Relaxed crystal structures

Ag2GaBO4 (I-4), relaxed in r2SCANh:
{"group": "I-4", "cell": {"a": 4.887, "c": 7.482}, "sites": [["Ag", "2a", 0, 0, 0], ["Ag", "2c", 0, 0.5, 0.25], ["Ga", "2b", 0, 0, 0.5], ["B", "2d", 0, 0.5, 0.75], ["O", "8g", 0.1271, 0.2839, 0.6384]]}

Ag15CuGa8B8O32 (I-4), relaxed in r2SCANh:
{"group": "I-4", "cell": {"a": 9.739, "c": 14.936}, "sites": [["Cu", "2a", 0, 0, 0], ["Ag", "2b", 0, 0, 0.5], ["Ag", "4f", 0, 0.5, -0.0015], ["Ag", "8g", 0.2487, 0.2477, 0.2495], ["Ag", "8g", 0.0013, 0.2477, 0.1242], ["Ag", "8g", -0.0007, 0.2495, 0.6241], ["Ga", "4e", 0, 0, 0.2511], ["Ga", "2c", 0, 0.5, 0.25], ["Ga", "2d", 0, 0.5, 0.75], ["Ga", "8g", 0.25, 0.2447, 0.0007], ["B", "8g", -0.0026, 0.251, 0.3757], ["B", "8g", 0.0047, 0.2476, 0.8759], ["O", "8g", 0.0621, 0.1431, 0.3202], ["O", "8g", 0.5627, 0.1436, 0.321], ["O", "8g", 0.066, 0.6406, 0.3197], ["O", "8g", 0.0659, 0.1412, 0.818], ["O", "8g", 0.8206, 0.9033, 0.0634], ["O", "8g", 0.8134, 0.3864, 0.571], ["O", "8g", 0.3149, 0.8955, 0.5676], ["O", "8g", 0.3133, 0.3876, 0.0697]]}

Ag15CuGa8B8O32 (C2), relaxed in r2SCANh:
{"group": "I112", "cell": {"a": 9.738, "b": 9.756, "c": 14.937, "gamma": 90.5}, "sites": [["Cu", "2a", 0, 0, 0.026], ["Ag", "2a", 0, 0, 0.501], ["Ag", "2b", 0, 0.5, -0.0023], ["Ag", "2b", 0, 0.5, 0.5008], ["Ag", "4c", 0.2506, 0.2476, 0.2497], ["Ag", "4c", 0.2478, 0.7539, 0.7503], ["Ag", "4c", -0.0011, 0.2513, 0.1257], ["Ag", "4c", 0.2448, -0.0027, 0.8768], ["Ag", "4c", -0.0008, 0.2465, 0.6235], ["Ag", "4c", 0.2517, 0, 0.375], ["Ga", "2a", 0, 0, 0.2522], ["Ga", "2a", 0, 0, 0.7495], ["Ga", "2b", 0, 0.5, 0.2519], ["Ga", "2b", 0, 0.5, 0.7471], ["Ga", "4c", 0.2467, 0.2432, -0.0002], ["Ga", "4c", 0.2466, 0.747, -0.001], ["B", "4c", -0.0003, 0.2505, 0.3762], ["B", "4c", 0.2518, 0.0052, 0.6247], ["B", "4c", 0.0014, 0.2483, 0.8752], ["B", "4c", 0.2486, -0.0076, 0.124], ["O", "4c", 0.0643, 0.1431, 0.3206], ["O", "4c", 0.1433, 0.9406, 0.6799], ["O", "4c", 0.5625, 0.1424, 0.3187], ["O", "4c", 0.1435, 0.4364, 0.6765], ["O", "4c", 0.0649, 0.6422, 0.3207], ["O", "4c", 0.6388, 0.933, 0.6812], ["O", "4c", 0.0639, 0.1423, 0.8183], ["O", "4c", 0.1418, 0.9338, 0.1835], ["O", "4c", 0.8223, 0.9098, 0.0605], ["O", "4c", 0.8968, 0.1831, 0.9338], ["O", "4c", 0.8136, 0.3829, 0.5724], ["O", "4c", 0.3896, 0.1866, 0.4295], ["O", "4c", 0.3137, 0.8986, 0.5674], ["O", "4c", 0.8924, 0.6838, 0.4322], ["O", "4c", 0.3106, 0.3837, 0.0708], ["O", "4c", 0.3916, 0.6848, 0.9317]]}

TlAg16Ga7B8O32 (I-4), relaxed in r2SCANh:
{"group": "I-4", "cell": {"a": 9.811, "c": 15.101}, "sites": [["Tl", "2a", 0, 0, 0], ["Ga", "2b", 0, 0, 0.5], ["Ga", "4f", 0, 0.5, -0.0008], ["Ga", "8g", 0.2519, 0.2564, 0.2523], ["Ag", "4e", 0, 0, 0.2488], ["Ag", "2c", 0, 0.5, 0.25], ["Ag", "2d", 0, 0.5, 0.75], ["Ag", "8g", 0.2579, 0.2541, -0.006], ["Ag", "8g", 0.0008, 0.2496, 0.3755], ["Ag", "8g", 0.0013, 0.2582, 0.871], ["B", "8g", 0.0101, 0.2559, 0.1278], ["B", "8g", -0.002, 0.2482, 0.6271], ["O", "8g", 0.0892, 0.1531, 0.0792], ["O", "8g", 0.5615, 0.1406, 0.0721], ["O", "8g", 0.0562, 0.644, 0.0679], ["O", "8g", 0.0603, 0.1415, 0.5703], ["O", "8g", 0.3121, 0.4008, 0.3202], ["O", "8g", 0.8244, 0.3883, 0.3153], ["O", "8g", 0.3069, 0.8959, 0.3145], ["O", "8g", 0.314, 0.3861, 0.82]]}

Ag15AuGa8B8O32 (I-4), relaxed in r2SCANh:
{"group": "I-4", "cell": {"a": 9.773, "c": 14.992}, "sites": [["Au", "2a", 0, 0, 0], ["Ag", "2b", 0, 0, 0.5], ["Ag", "4f", 0, 0.5, -0.0004], ["Ag", "8g", 0.2482, 0.2501, 0.2499], ["Ag", "8g", -0.002, 0.2467, 0.1243], ["Ag", "8g", 0.0002, 0.249, 0.6248], ["Ga", "4e", 0, 0, 0.2508], ["Ga", "2c", 0, 0.5, 0.25], ["Ga", "2d", 0, 0.5, 0.75], ["Ga", "8g", 0.2497, 0.25, -0.0006], ["B", "8g", -0.0004, 0.251, 0.3754], ["B", "8g", -0.0001, 0.2511, 0.8739], ["O", "8g", 0.0627, 0.1427, 0.3197], ["O", "8g", 0.5649, 0.1404, 0.3197], ["O", "8g", 0.0642, 0.6409, 0.3199], ["O", "8g", 0.062, 0.1444, 0.8167], ["O", "8g", 0.8123, 0.8915, 0.0701], ["O", "8g", 0.8132, 0.3917, 0.5702], ["O", "8g", 0.3144, 0.8918, 0.5692], ["O", "8g", 0.3126, 0.3921, 0.0685]]}

TlAg12Ga5B6O24 (C2), relaxed in r2SCANh:
{"group": "I112", "cell": {"a": 15.49, "b": 9.788, "c": 7.615, "gamma": 108.45}, "sites": [["Tl", "2a", 0, 0, -0.0073], ["Ga", "2b", 0, 0.5, 0.0015], ["Ga", "4c", 0.3302, 0.1606, -0.0017], ["Ga", "4c", 0.6674, 0.3307, -0.0026], ["Ag", "2a", 0, 0, 0.497], ["Ag", "2b", 0, 0.5, 0.5178], ["Ag", "4c", 0.3383, 0.1772, 0.4778], ["Ag", "4c", 0.6647, 0.332, 0.508], ["Ag", "4c", 0.0057, 0.2597, 0.7375], ["Ag", "4c", 0.3315, 0.4207, 0.7605], ["Ag", "4c", 0.3334, 0.9163, 0.7443], ["B", "4c", 0.0046, 0.2595, 0.2617], ["B", "4c", 0.172, 0.0792, 0.7302], ["B", "4c", 0.3314, 0.9122, 0.2514], ["O", "4c", 0.0546, 0.1761, 0.1679], ["O", "4c", 0.3704, 0.329, 0.1271], ["O", "4c", 0.7176, 0.5026, 0.1138], ["O", "4c", 0.0379, 0.663, 0.1387], ["O", "4c", 0.3732, 0.8289, 0.1384], ["O", "4c", 0.7113, 0.9973, 0.146], ["O", "4c", 0.1002, 0.9653, 0.8227], ["O", "4c", 0.4263, 0.1364, 0.8725], ["O", "4c", 0.7598, 0.3104, 0.8582], ["O", "4c", 0.0961, 0.4897, 0.8636], ["O", "4c", 0.4317, 0.6604, 0.8698], ["O", "4c", 0.7624, 0.8273, 0.8547]]}

Ag16Ga8AlB7O32 (I-4), relaxed in r2SCANh:
{"group": "I-4", "cell": {"a": 9.818, "c": 15.109}, "sites": [["Al", "2a", 0, 0, 0], ["B", "2b", 0, 0, 0.5], ["B", "4f", 0, 0.5, 0.0001], ["B", "8g", 0.2546, 0.252, 0.2525], ["Ag", "4e", 0, 0, 0.2476], ["Ag", "2c", 0, 0.5, 0.25], ["Ag", "2d", 0, 0.5, 0.75], ["Ag", "8g", 0.2527, 0.2554, -0.0016], ["Ag", "8g", 0.0006, 0.2579, 0.129], ["Ag", "8g", -0.0008, 0.2465, 0.6231], ["Ga", "8g", 0.2606, 0.0045, 0.1295], ["Ga", "8g", 0.0014, 0.2495, 0.3743], ["O", "8g", 0.1247, 0.0789, 0.0637], ["O", "8g", 0.6065, 0.0631, 0.0559], ["O", "8g", 0.108, 0.562, 0.0564], ["O", "8g", 0.1085, 0.0609, 0.5557], ["O", "8g", 0.3605, 0.315, 0.3092], ["O", "8g", 0.8597, 0.3078, 0.3037], ["O", "8g", 0.3553, 0.8222, 0.3007], ["O", "8g", 0.3554, 0.3119, 0.806]]}

Ag16BiGa7B8O32 (I-4), relaxed in r2SCANh:
{"group": "I-4", "cell": {"a": 9.809, "c": 15.207}, "sites": [["Bi", "2a", 0, 0, 0], ["Ga", "2b", 0, 0, 0.5], ["Ga", "4f", 0, 0.5, 0.0002], ["Ga", "8g", 0.2537, 0.2585, 0.2536], ["Ag", "4e", 0, 0, 0.2512], ["Ag", "2c", 0, 0.5, 0.25], ["Ag", "2d", 0, 0.5, 0.75], ["Ag", "8g", 0.2583, 0.2531, -0.0074], ["Ag", "8g", 0.0003, 0.2496, 0.3756], ["Ag", "8g", -0.0015, 0.2612, 0.8708], ["B", "8g", 0.0145, 0.2575, 0.1297], ["B", "8g", -0.0028, 0.2483, 0.627], ["O", "8g", 0.0946, 0.1552, 0.0816], ["O", "8g", 0.5606, 0.1395, 0.0723], ["O", "8g", 0.0533, 0.6442, 0.0692], ["O", "8g", 0.0596, 0.1419, 0.5702], ["O", "8g", 0.3132, 0.4043, 0.3201], ["O", "8g", 0.8267, 0.3867, 0.3131], ["O", "8g", 0.3052, 0.8975, 0.3132], ["O", "8g", 0.3129, 0.3836, 0.8214]]}

TlAg16Ga7B8O32 (P1), relaxed in r2SCANh:
{"group": "P1", "cell": {"a": 9.782, "b": 9.936, "c": 10.296, "alpha": 60.16, "beta": 61.54, "gamma": 90.03}, "sites": [["Tl", "1a", 0.8925, 0.1187, 0.2317], ["B", "1a", 0.0273, 0.9927, 0.9793], ["B", "1a", 0.3667, 0.1251, 0.25], ["B", "1a", 0.8949, 0.648, 0.2294], ["B", "1a", 0.3761, 0.627, 0.2465], ["B", "1a", 0.8847, 0.1134, 0.7755], ["B", "1a", 0.3712, 0.1209, 0.743], ["B", "1a", 0.8698, 0.6374, 0.7422], ["B", "1a", 0.3556, 0.6101, 0.7633], ["Ga", "1a", 0.5012, -0.0004, -0.0009], ["Ga", "1a", -0.0059, 0.5227, 0.9877], ["Ga", "1a", 0.4953, 0.5019, -0.0014], ["Ga", "1a", -0.0001, 1.0001, 0.5216], ["Ga", "1a", 0.4701, 0.9786, 0.515], ["Ga", "1a", 0.0008, 0.5, 0.5061], ["Ga", "1a", 0.5012, 0.5049, 0.4962], ["Ag", "1a", 0.7439, 0.7205, 0.5115], ["Ag", "1a", 0.2527, 0.7432, 0.4924], ["Ag", "1a", 0.7402, 0.2747, 0.5027], ["Ag", "1a", 0.2512, 0.2534, 0.4928], ["Ag", "1a", 0.7474, 0.7427, 0.0077], ["Ag", "1a", 0.2609, 0.7585, -0.0103], ["Ag", "1a", 0.7466, 0.2465, 0.992], ["Ag", "1a", 0.2746, 0.2514, 0.9827], ["Ag", "1a", 0.6254, 0.8866, 0.7392], ["Ag", "1a", 0.1236, 0.8729, 0.7586], ["Ag", "1a", 0.6278, 0.3707, 0.7536], ["Ag", "1a", 0.1176, 0.3599, 0.7664], ["Ag", "1a", 0.6482, 0.8759, 0.2214], ["Ag", "1a", 0.1317, 0.8684, 0.2612], ["Ag", "1a", 0.5989, 0.376, 0.2686], ["Ag", "1a", 0.1294, 0.3941, 0.2468], ["O", "1a", 0.0513, 0.044, 0.0789], ["O", "1a", 0.9119, 0.8217, 0.1], ["O", "1a", 0.1989, 1.0078, 0.8511], ["O", "1a", 0.9521, 0.107, 0.8853], ["O", "1a", 0.4846, 0.0799, 0.1319], ["O", "1a", 0.3704, 0.7893, 0.1314], ["O", "1a", 0.7161, 0.0009, 0.8906], ["O", "1a", 0.4307, 0.1233, 0.8514], ["O", "1a", -0.0001, 0.5846, 0.1274], ["O", "1a", 0.8311, 0.3329, 0.1235], ["O", "1a", 0.1903, 0.4851, 0.8832], ["O", "1a", 0.929, 0.6564, 0.8415], ["O", "1a", 0.4892, 0.5737, 0.1355], ["O", "1a", 0.3599, 0.2905, 0.1393], ["O", "1a", 0.7071, 0.5133, 0.8581], ["O", "1a", 0.4144, 0.6252, 0.8649], ["O", "1a", -0.0045, 0.0653, 0.6611], ["O", "1a", 0.8569, 0.8005, 0.6317], ["O", "1a", 0.2015, 0.0054, 0.3646], ["O", "1a", 0.9254, 0.1531, 0.4022], ["O", "1a", 0.4835, 0.0615, 0.6373], ["O", "1a", 0.3353, 0.7665, 0.657], ["O", "1a", 0.6596, 0.9455, 0.3974], ["O", "1a", 0.4183, 0.1267, 0.3622], ["O", "1a", 0.9888, 0.5874, 0.6313], ["O", "1a", 0.8754, 0.2822, 0.6718], ["O", "1a", 0.211, 0.5069, 0.3681], ["O", "1a", 0.9409, 0.6373, 0.3517], ["O", "1a", 0.4736, 0.5566, 0.6541], ["O", "1a", 0.3781, 0.2898, 0.624], ["O", "1a", 0.7209, 0.539, 0.3438], ["O", "1a", 0.4347, 0.6379, 0.3505]]}

TlAg16Ga7B8O32 (I-4), relaxed in r2SCANh:
{"group": "I-4", "cell": {"a": 9.921, "c": 14.777}, "sites": [["Ag", "2a", 0, 0, 0], ["Ga", "2b", 0, 0, 0.5], ["Ga", "4f", 0, 0.5, 0.0034], ["Ga", "8g", 0.2471, 0.2441, 0.2534], ["Ag", "4e", 0, 0, 0.2497], ["Ag", "2c", 0, 0.5, 0.25], ["Tl", "2d", 0, 0.5, 0.75], ["Ag", "8g", 0.2529, 0.2502, -0.0081], ["Ag", "8g", -0.0081, 0.2421, 0.3746], ["Ag", "8g", -0.0039, 0.235, 0.8854], ["B", "8g", -0.0063, 0.2588, 0.1317], ["B", "8g", 0.011, 0.2511, 0.6223], ["O", "8g", 0.0723, 0.1751, 0.0737], ["O", "8g", 0.555, 0.1435, 0.0664], ["O", "8g", 0.0698, 0.6272, 0.0822], ["O", "8g", 0.0668, 0.1392, 0.5672], ["O", "8g", 0.3166, 0.3823, 0.3224], ["O", "8g", 0.8131, 0.4117, 0.296], ["O", "8g", 0.3112, 0.8707, 0.3309], ["O", "8g", 0.3052, 0.4092, 0.8146]]}
